Relaxed structures from a DFT study of these cases:
- bulk wurtzite Al0.67Sc0.33N; ordered alloy with zigzag chains of the rarer cation, at +1% biaxial strain in its (0001) plane
- bulk fcc Pt; stress-free
- a shorted capacitor of wurtzite Al0.67Sc0.33N (0001) between Pt(111) electrodes; 8 cation planes thick, ordered alloy with zigzag chains of the rarer cation, at +1% biaxial strain, fcc Pt strained to fit the film, abrupt single-domain model

They can include metastable forms, forms that only their symmetry keeps from distorting, and reference structures, such as a clean host or a free molecule. Many lattices were held, and may come from another functional. Learned potentials proposed many of the starting structures, and made any amorphous part.

The film's bulk crystal (Al2ScN3), relaxed in r2SCAN+rVV10 with the lattice of its (001) plane held:
{"group": "Cmc2_1", "cell": {"a": 9.908, "b": 5.693, "c": 4.899}, "sites": [["Al", "8b", 0.1715, 0.1641, 0.5022], ["N", "4a", 0, 0.3074, 0.5794], ["N", "8b", 0.1817, 0.151, 0.118], ["Sc", "4a", 0, 0.3214, 0.0251]]}

A periodic stack of film and electrode (16 Al, 24 N, 20 Pt and 8 Sc atoms), relaxed in r2SCAN+rVV10 with its third lattice vector free:
68
Lattice="5.6928 0 0 -2.8464 4.9541 0 -1.2907 -0.8065 31.1247" pbc="T T T"
Al 0.051 3.282 -0.001
N 2.976 1.815 1.879
N 0.13 3.168 1.881
N -0.105 0.014 1.994
Sc 1.996 0.015 2.328
Al -0.916 1.701 2.429
Al 1.931 3.281 2.43
N -0.986 1.805 4.314
N 1.86 3.178 4.315
N 2.086 0.015 4.501
Sc -0.021 0.015 4.801
Al 2.909 1.715 4.879
Al 0.062 3.269 4.879
N 2.984 1.815 6.763
N 0.137 3.17 6.763
N -0.098 0.015 6.966
Sc 2.018 0.016 7.236
Al -0.916 1.718 7.339
Al 1.93 3.267 7.339
N -0.992 1.818 9.219
N 1.854 3.168 9.219
N 2.094 0.016 9.411
Sc -0.023 0.016 9.684
Al 2.908 1.717 9.795
Al 0.062 3.268 9.795
N 2.984 1.818 11.674
N 0.138 3.166 11.674
N -0.103 0.015 11.861
Sc 2.013 0.015 12.131
Al -0.916 1.714 12.249
Al 1.93 3.27 12.25
N -0.989 1.812 14.131
N 1.858 3.171 14.132
N 2.093 0.014 14.297
Sc -0.012 0.015 14.592
Al 2.905 1.707 14.7
Al 0.059 3.275 14.7
N 2.978 1.81 16.581
N 0.131 3.169 16.581
N -0.125 0.013 16.769
Sc 2.005 0.012 17.151
Al -0.921 1.712 17.178
Al 1.927 3.267 17.177
Pt 0.11 0.05 19.464
Pt 2.98 0.039 19.63
Pt -1.288 2.512 19.552
Pt 1.566 2.526 19.558
Pt 0.113 1.692 21.817
Pt 2.971 1.71 21.842
Pt -1.326 4.196 21.82
Pt 1.567 4.179 21.843
Pt 1.529 0.877 24.03
Pt 0.117 3.331 24.013
Pt -1.318 0.865 24.072
Pt -2.706 3.352 24.057
Pt 2.879 0.023 26.211
Pt 0.141 0.119 26.246
Pt 1.609 2.472 26.226
Pt -1.285 2.541 26.294
Pt 1.518 4.165 28.225
Pt 0.247 1.822 28.544
Pt 3.1 1.549 28.554
Pt -1.504 4.148 28.631
N -2.324 1.073 30.571
N 0.521 2.296 30.564
N 0.87 -0.792 30.77
Sc 4.394 -0.793 30.881
Al 1.605 0.895 31.12
